Relaxed structures: La2SeF2Cl2

A uniaxial stress strained La2SeF2Cl2 along [1-100]. Positive strain is tensile. Indices refer to the conventional cell of the ordered crystal (R-3m). The atoms and the rest of the lattice relaxed, so that the only stress is the imposed one.

La2SeF2Cl2 (R-3m), relaxed in HSE06+D3(BJ) (our DFT code):
{"group": "R-3m", "cell": {"a": 4.166, "c": 30.37}, "sites": [["Cl", "6c", 0, 0, 0.1239], ["F", "6c", 0, 0, 0.4014], ["La", "6c", 0, 0, 0.2658], ["Se", "3a", 0, 0, 0]]}

La2SeF2Cl2 (R-3m), relaxed in LDA (CP2K):
{"group": "R-3m", "cell": {"a": 4.152, "c": 29.996}, "sites": [["Cl", "6c", 0, 0, 0.1242], ["F", "6c", 0, 0, 0.4015], ["La", "6c", 0, 0, 0.2657], ["Se", "3a", 0, 0, 0]]}

La2SeF2Cl2 (R-3m), -2.4% uniaxial strain along [1-100], relaxed in r2SCAN+D3(BJ) (our DFT code):
{"group": "C2/m", "cell": {"a": 7.089, "b": 4.238, "c": 10.736, "beta": 103.05}, "sites": [["Cl", "4i", 0.1262, 0, 0.3665], ["F", "4i", 0.0967, 0.5, 0.7993], ["La", "4i", 0.2377, 0.5, 0.1992], ["Se", "2a", 0, 0, 0]]}

La2SeF2Cl2 (R-3m), -2.4% uniaxial strain along [1-100], relaxed in rVV10 (our DFT code):
{"group": "C2/m", "cell": {"a": 7.16, "b": 4.282, "c": 10.672, "beta": 103.27}, "sites": [["Cl", "4i", 0.1286, 0, 0.3725], ["F", "4i", 0.0955, 0.5, 0.7959], ["La", "4i", 0.2393, 0.5, 0.203], ["Se", "2a", 0, 0, 0]]}

La2SeF2Cl2 (R-3m), -2.4% uniaxial strain along [1-100], relaxed in HSE06+D3(BJ) (our DFT code):
{"group": "C2/m", "cell": {"a": 7.042, "b": 4.209, "c": 10.485, "beta": 103.35}, "sites": [["Cl", "4i", 0.1286, 0, 0.3716], ["F", "4i", 0.0956, 0.5, 0.7964], ["La", "4i", 0.2388, 0.5, 0.202], ["Se", "2a", 0, 0, 0]]}

La2SeF2Cl2 (R-3m), -2.4% uniaxial strain along [1-100], relaxed in LDA (CP2K):
{"group": "C2/m", "cell": {"a": 7.019, "b": 4.194, "c": 10.364, "beta": 103.38}, "sites": [["Cl", "4i", 0.1281, 0, 0.3722], ["F", "4i", 0.0967, 0.5, 0.796], ["La", "4i", 0.2381, 0.5, 0.2023], ["Se", "2a", 0, 0, 0]]}

La2SeF2Cl2 (R-3m), -1.2% uniaxial strain along [1-100], relaxed in r2SCAN+D3(BJ) (our DFT code):
{"group": "C2/m", "cell": {"a": 7.176, "b": 4.216, "c": 10.7, "beta": 103.08}, "sites": [["Cl", "4i", 0.1242, 0, 0.3665], ["F", "4i", 0.098, 0.5, 0.7991], ["La", "4i", 0.2355, 0.5, 0.1994], ["Se", "2a", 0, 0, 0]]}

La2SeF2Cl2 (R-3m), -1.2% uniaxial strain along [1-100], relaxed in rVV10 (our DFT code):
{"group": "C2/m", "cell": {"a": 7.248, "b": 4.258, "c": 10.631, "beta": 103.3}, "sites": [["Cl", "4i", 0.1264, 0, 0.3726], ["F", "4i", 0.0969, 0.5, 0.7956], ["La", "4i", 0.2369, 0.5, 0.2033], ["Se", "2a", 0, 0, 0]]}

La2SeF2Cl2 (R-3m), -1.2% uniaxial strain along [1-100], relaxed in HSE06+D3(BJ) (our DFT code):
{"group": "C2/m", "cell": {"a": 7.129, "b": 4.187, "c": 10.444, "beta": 103.34}, "sites": [["Cl", "4i", 0.1261, 0, 0.3717], ["F", "4i", 0.0971, 0.5, 0.7961], ["La", "4i", 0.2364, 0.5, 0.2023], ["Se", "2a", 0, 0, 0]]}

La2SeF2Cl2 (R-3m), -1.2% uniaxial strain along [1-100], relaxed in LDA (CP2K):
{"group": "C2/m", "cell": {"a": 7.105, "b": 4.173, "c": 10.321, "beta": 103.4}, "sites": [["Cl", "4i", 0.1259, 0, 0.3723], ["F", "4i", 0.0976, 0.5, 0.7958], ["La", "4i", 0.2361, 0.5, 0.2026], ["Se", "2a", 0, 0, 0]]}

La2SeF2Cl2 (R-3m), +1.2% uniaxial strain along [1-100], relaxed in r2SCAN+D3(BJ) (our DFT code):
{"group": "C2/m", "cell": {"a": 7.35, "b": 4.172, "c": 10.629, "beta": 103.18}, "sites": [["Cl", "4i", 0.1204, 0, 0.3667], ["F", "4i", 0.1014, 0.5, 0.7985], ["La", "4i", 0.231, 0.5, 0.2], ["Se", "2a", 0, 0, 0]]}

La2SeF2Cl2 (R-3m), +1.2% uniaxial strain along [1-100], relaxed in rVV10 (our DFT code):
{"group": "C2/m", "cell": {"a": 7.424, "b": 4.214, "c": 10.551, "beta": 103.42}, "sites": [["Cl", "4i", 0.1223, 0, 0.3731], ["F", "4i", 0.1002, 0.5, 0.7948], ["La", "4i", 0.2323, 0.5, 0.2041], ["Se", "2a", 0, 0, 0]]}

La2SeF2Cl2 (R-3m), +1.2% uniaxial strain along [1-100], relaxed in HSE06+D3(BJ) (our DFT code):
{"group": "C2/m", "cell": {"a": 7.302, "b": 4.145, "c": 10.368, "beta": 103.42}, "sites": [["Cl", "4i", 0.122, 0, 0.372], ["F", "4i", 0.1003, 0.5, 0.7954], ["La", "4i", 0.2321, 0.5, 0.203], ["Se", "2a", 0, 0, 0]]}

La2SeF2Cl2 (R-3m), +1.2% uniaxial strain along [1-100], relaxed in LDA (CP2K):
{"group": "C2/m", "cell": {"a": 7.278, "b": 4.132, "c": 10.236, "beta": 103.59}, "sites": [["Cl", "4i", 0.1226, 0, 0.373], ["F", "4i", 0.0996, 0.5, 0.7949], ["La", "4i", 0.2326, 0.5, 0.2035], ["Se", "2a", 0, 0, 0]]}

La2SeF2Cl2 (R-3m), +2.4% uniaxial strain along [1-100], relaxed in r2SCAN+D3(BJ) (our DFT code):
{"group": "C2/m", "cell": {"a": 7.437, "b": 4.151, "c": 10.595, "beta": 103.27}, "sites": [["Cl", "4i", 0.1187, 0, 0.367], ["F", "4i", 0.1034, 0.5, 0.7982], ["La", "4i", 0.2288, 0.5, 0.2003], ["Se", "2a", 0, 0, 0]]}

La2SeF2Cl2 (R-3m), +2.4% uniaxial strain along [1-100], relaxed in rVV10 (our DFT code):
{"group": "C2/m", "cell": {"a": 7.512, "b": 4.193, "c": 10.512, "beta": 103.53}, "sites": [["Cl", "4i", 0.1207, 0, 0.3735], ["F", "4i", 0.1021, 0.5, 0.7944], ["La", "4i", 0.2302, 0.5, 0.2046], ["Se", "2a", 0, 0, 0]]}

La2SeF2Cl2 (R-3m), +2.4% uniaxial strain along [1-100], relaxed in HSE06+D3(BJ) (our DFT code):
{"group": "C2/m", "cell": {"a": 7.389, "b": 4.126, "c": 10.331, "beta": 103.5}, "sites": [["Cl", "4i", 0.1203, 0, 0.3723], ["F", "4i", 0.1022, 0.5, 0.7951], ["La", "4i", 0.2301, 0.5, 0.2034], ["Se", "2a", 0, 0, 0]]}

La2SeF2Cl2 (R-3m), +2.4% uniaxial strain along [1-100], relaxed in LDA (CP2K):
{"group": "C2/m", "cell": {"a": 7.364, "b": 4.113, "c": 10.183, "beta": 103.69}, "sites": [["Cl", "4i", 0.1208, 0, 0.3739], ["F", "4i", 0.1012, 0.5, 0.7939], ["La", "4i", 0.2306, 0.5, 0.2043], ["Se", "2a", 0, 0, 0]]}

La2SeF2Cl2 (R-3m), +2.4% uniaxial strain along [1-100], other dimensions held, relaxed in r2SCAN+D3(BJ) (our DFT code):
{"group": "C2/m", "cell": {"a": 7.437, "b": 4.193, "c": 10.677, "beta": 103.43}, "sites": [["Cl", "4i", 0.1198, 0, 0.3639], ["F", "4i", 0.1023, 0.5, 0.7997], ["La", "4i", 0.2303, 0.5, 0.1988], ["Se", "2a", 0, 0, 0]]}

La2SeF2Cl2 (R-3m), +2.4% uniaxial strain along [1-100], other dimensions held, relaxed in rVV10 (our DFT code):
{"group": "C2/m", "cell": {"a": 7.512, "b": 4.236, "c": 10.604, "beta": 103.66}, "sites": [["Cl", "4i", 0.1217, 0, 0.3703], ["F", "4i", 0.1011, 0.5, 0.796], ["La", "4i", 0.2316, 0.5, 0.203], ["Se", "2a", 0, 0, 0]]}

La2SeF2Cl2 (R-3m), +2.4% uniaxial strain along [1-100], other dimensions held, relaxed in HSE06+D3(BJ) (our DFT code):
{"group": "C2/m", "cell": {"a": 7.389, "b": 4.166, "c": 10.419, "beta": 103.67}, "sites": [["Cl", "4i", 0.1215, 0, 0.3694], ["F", "4i", 0.1012, 0.5, 0.7965], ["La", "4i", 0.2314, 0.5, 0.2019], ["Se", "2a", 0, 0, 0]]}

La2SeF2Cl2 (R-3m), +2.4% uniaxial strain along [1-100], other dimensions held, relaxed in LDA (CP2K):
{"group": "C2/m", "cell": {"a": 7.364, "b": 4.152, "c": 10.295, "beta": 103.79}, "sites": [["Cl", "4i", 0.1219, 0, 0.3699], ["F", "4i", 0.1003, 0.5, 0.7961], ["La", "4i", 0.232, 0.5, 0.2023], ["Se", "2a", 0, 0, 0]]}
